Relaxed structures from a DFT study of GaAs (F-43m); in shear on (001) along [110]

They can include metastable forms, forms that only their symmetry keeps from distorting, and reference structures, such as a clean host or a free molecule. Many lattices were held, and may come from another functional.

The crystal (GaAs), relaxed in r2SCAN with its shear strain held at 1.4% and its other strains free:
{"group": "Cm", "cell": {"a": 6.899, "b": 4.009, "c": 4.009, "beta": 124.72}, "sites": [["As", "2a", 0.25, 0.5, 0.2513], ["Ga", "2a", 0, 0, 0.9987]]}

The crystal (GaAs), relaxed in r2SCAN with its shear strain held at 3.5% and its other strains free:
{"group": "Cm", "cell": {"a": 6.835, "b": 4.009, "c": 4.005, "beta": 123.85}, "sites": [["As", "2a", 0.2498, 0.5, 0.2531], ["Ga", "2a", 0.0002, 0, 0.9969]]}

The crystal (GaAs), relaxed in r2SCAN with its shear strain held at 7% and its other strains free:
{"group": "Cm", "cell": {"a": 6.739, "b": 4.009, "c": 3.995, "beta": 122.27}, "sites": [["As", "2a", 0.2492, 0.5, 0.2558], ["Ga", "2a", 0.0008, 0, 0.9942]]}

The crystal (GaAs), relaxed in r2SCAN with its shear strain held at 10.5% and its other strains free:
{"group": "Cm", "cell": {"a": 6.656, "b": 4.008, "c": 3.979, "beta": 120.56}, "sites": [["As", "2a", 0.2483, 0.5, 0.2582], ["Ga", "2a", 0.0017, 0, 0.9918]]}

The crystal (GaAs), relaxed in r2SCAN with its shear strain held at 14% and its other strains free:
{"group": "Cm", "cell": {"a": 6.583, "b": 4.007, "c": 3.957, "beta": 118.72}, "sites": [["As", "2a", 0.247, 0.5, 0.2602], ["Ga", "2a", 0.003, 0, 0.9898]]}

The crystal (GaAs), relaxed in r2SCAN with its shear strain held at 17.5% and its other strains free:
{"group": "Cm", "cell": {"a": 6.522, "b": 4.006, "c": 3.936, "beta": 116.83}, "sites": [["As", "2a", 0.2454, 0.5, 0.2623], ["Ga", "2a", 0.0046, 0, 0.9877]]}

The crystal (GaAs), relaxed in r2SCAN with its shear strain held at 21% and its other strains free:
{"group": "Cm", "cell": {"a": 6.476, "b": 4.005, "c": 3.91, "beta": 114.82}, "sites": [["As", "2a", 0.2435, 0.5, 0.2642], ["Ga", "2a", 0.0065, 0, 0.9858]]}

The crystal (GaAs), relaxed in r2SCAN with its shear strain held at 24.5% and its other strains free:
{"group": "Cm", "cell": {"a": 6.438, "b": 4.003, "c": 3.886, "beta": 112.82}, "sites": [["As", "2a", 0.2411, 0.5, 0.2652], ["Ga", "2a", 0.0089, 0, 0.9848]]}

The crystal (GaAs), relaxed in r2SCAN with its shear strain held at 31.5% and its other strains free:
{"group": "Cm", "cell": {"a": 6.427, "b": 3.986, "c": 3.858, "beta": 108.8}, "sites": [["As", "2a", 0.2358, 0.5, 0.2641], ["Ga", "2a", 0.0142, 0, 0.9859]]}

The crystal (GaAs), relaxed in r2SCAN with its shear strain held at 35% and its other strains free:
{"group": "Cm", "cell": {"a": 6.595, "b": 3.983, "c": 3.9, "beta": 106.89}, "sites": [["As", "2a", 0.2703, 0, 0.7553], ["Ga", "2a", 0.4797, 0.5, 0.9947]]}

The crystal (GaAs), relaxed in r2SCAN with its shear strain held at 28% and its other strains free:
{"group": "Cm", "cell": {"a": 6.422, "b": 3.997, "c": 3.868, "beta": 110.8}, "sites": [["As", "2a", 0.2386, 0.5, 0.2654], ["Ga", "2a", 0.0114, 0, 0.9846]]}

The crystal (GaAs), relaxed in PBEsol with its shear strain held at 1.4% and its other strains free:
{"group": "Cm", "cell": {"a": 6.889, "b": 4.003, "c": 4.002, "beta": 124.71}, "sites": [["As", "2a", 0.25, 0.5, 0.2513], ["Ga", "2a", 0, 0, 0.9987]]}

The crystal (GaAs), relaxed in PBEsol with its shear strain held at 3.5% and its other strains free:
{"group": "Cm", "cell": {"a": 6.826, "b": 4.002, "c": 3.999, "beta": 123.84}, "sites": [["As", "2a", 0.2498, 0.5, 0.2533], ["Ga", "2a", 0.0002, 0, 0.9967]]}

The crystal (GaAs), relaxed in PBEsol with its shear strain held at 7% and its other strains free:
{"group": "Cm", "cell": {"a": 6.728, "b": 4.003, "c": 3.988, "beta": 122.27}, "sites": [["As", "2a", 0.2492, 0.5, 0.2562], ["Ga", "2a", 0.0008, 0, 0.9938]]}

The crystal (GaAs), relaxed in PBEsol with its shear strain held at 10.5% and its other strains free:
{"group": "Cm", "cell": {"a": 6.643, "b": 4.003, "c": 3.971, "beta": 120.55}, "sites": [["As", "2a", 0.2482, 0.5, 0.2588], ["Ga", "2a", 0.0018, 0, 0.9912]]}

The crystal (GaAs), relaxed in PBEsol with its shear strain held at 14% and its other strains free:
{"group": "Cm", "cell": {"a": 6.569, "b": 4.004, "c": 3.949, "beta": 118.72}, "sites": [["As", "2a", 0.2468, 0.5, 0.2612], ["Ga", "2a", 0.0032, 0, 0.9888]]}

The crystal (GaAs), relaxed in PBEsol with its shear strain held at 17.5% and its other strains free:
{"group": "Cm", "cell": {"a": 6.505, "b": 4.003, "c": 3.92, "beta": 116.76}, "sites": [["As", "2a", 0.245, 0.5, 0.2637], ["Ga", "2a", 0.005, 0, 0.9863]]}

The crystal (GaAs), relaxed in PBEsol with its shear strain held at 21% and its other strains free:
{"group": "Cm", "cell": {"a": 6.45, "b": 4.001, "c": 3.893, "beta": 114.78}, "sites": [["As", "2a", 0.2431, 0.5, 0.2661], ["Ga", "2a", 0.0069, 0, 0.9839]]}

The crystal (GaAs), relaxed in PBEsol with its shear strain held at 24.5% and its other strains free:
{"group": "Cm", "cell": {"a": 6.413, "b": 3.996, "c": 3.865, "beta": 112.73}, "sites": [["As", "2a", 0.241, 0.5, 0.2682], ["Ga", "2a", 0.009, 0, 0.9818]]}

The crystal (GaAs), relaxed in PBEsol with its shear strain held at 31.5% and its other strains free:
{"group": "Cm", "cell": {"a": 6.338, "b": 3.963, "c": 3.804, "beta": 108.59}, "sites": [["As", "2a", 0.2363, 0.5, 0.2757], ["Ga", "2a", 0.0137, 0, 0.9743]]}

The crystal (GaAs), relaxed in PBEsol with its shear strain held at 28% and its other strains free:
{"group": "Cm", "cell": {"a": 6.375, "b": 3.986, "c": 3.835, "beta": 110.67}, "sites": [["As", "2a", 0.2387, 0.5, 0.2712], ["Ga", "2a", 0.0113, 0, 0.9788]]}

The crystal (GaAs), relaxed in RPBE with its shear strain held at 1.4% and its other strains free:
{"group": "Cm", "cell": {"a": 7.065, "b": 4.105, "c": 4.105, "beta": 124.72}, "sites": [["As", "2a", 0.25, 0.5, 0.2512], ["Ga", "2a", 0, 0, 0.9988]]}

The crystal (GaAs), relaxed in RPBE with its shear strain held at 3.5% and its other strains free:
{"group": "Cm", "cell": {"a": 7.0, "b": 4.104, "c": 4.102, "beta": 123.85}, "sites": [["As", "2a", 0.2498, 0.5, 0.2528], ["Ga", "2a", 0.0002, 0, 0.9972]]}

The crystal (GaAs), relaxed in RPBE with its shear strain held at 7% and its other strains free:
{"group": "Cm", "cell": {"a": 6.9, "b": 4.105, "c": 4.093, "beta": 122.29}, "sites": [["As", "2a", 0.2492, 0.5, 0.2552], ["Ga", "2a", 0.0008, 0, 0.9948]]}

The crystal (GaAs), relaxed in RPBE with its shear strain held at 10.5% and its other strains free:
{"group": "Cm", "cell": {"a": 6.815, "b": 4.105, "c": 4.078, "beta": 120.6}, "sites": [["As", "2a", 0.2483, 0.5, 0.2573], ["Ga", "2a", 0.0017, 0, 0.9927]]}

The crystal (GaAs), relaxed in RPBE with its shear strain held at 14% and its other strains free:
{"group": "Cm", "cell": {"a": 6.742, "b": 4.106, "c": 4.058, "beta": 118.78}, "sites": [["As", "2a", 0.2469, 0.5, 0.2591], ["Ga", "2a", 0.0031, 0, 0.9909]]}

The crystal (GaAs), relaxed in RPBE with its shear strain held at 17.5% and its other strains free:
{"group": "Cm", "cell": {"a": 6.681, "b": 4.107, "c": 4.038, "beta": 116.89}, "sites": [["As", "2a", 0.2452, 0.5, 0.2608], ["Ga", "2a", 0.0048, 0, 0.9892]]}

The crystal (GaAs), relaxed in RPBE with its shear strain held at 21% and its other strains free:
{"group": "Cm", "cell": {"a": 6.633, "b": 4.107, "c": 4.015, "beta": 114.93}, "sites": [["As", "2a", 0.2432, 0.5, 0.2622], ["Ga", "2a", 0.0068, 0, 0.9878]]}

The crystal (GaAs), relaxed in RPBE with its shear strain held at 24.5% and its other strains free:
{"group": "Cm", "cell": {"a": 6.605, "b": 4.103, "c": 3.996, "beta": 112.93}, "sites": [["As", "2a", 0.241, 0.5, 0.2627], ["Ga", "2a", 0.009, 0, 0.9873]]}

The crystal (GaAs), relaxed in RPBE with its shear strain held at 31.5% and its other strains free:
{"group": "Cm", "cell": {"a": 6.642, "b": 4.086, "c": 4.001, "beta": 109.09}, "sites": [["As", "2a", 0.2345, 0.5, 0.2551], ["Ga", "2a", 0.0155, 0, 0.9949]]}

The crystal (GaAs), relaxed in RPBE with its shear strain held at 29.75% and its other strains free:
{"group": "Cm", "cell": {"a": 6.602, "b": 4.091, "c": 3.983, "beta": 109.98}, "sites": [["As", "2a", 0.2366, 0.5, 0.2604], ["Ga", "2a", 0.0134, 0, 0.9896]]}

The crystal (GaAs), relaxed in RPBE with its shear strain held at 28% and its other strains free:
{"group": "Cm", "cell": {"a": 6.599, "b": 4.095, "c": 3.986, "beta": 110.96}, "sites": [["As", "2a", 0.2382, 0.5, 0.2615], ["Ga", "2a", 0.0118, 0, 0.9885]]}
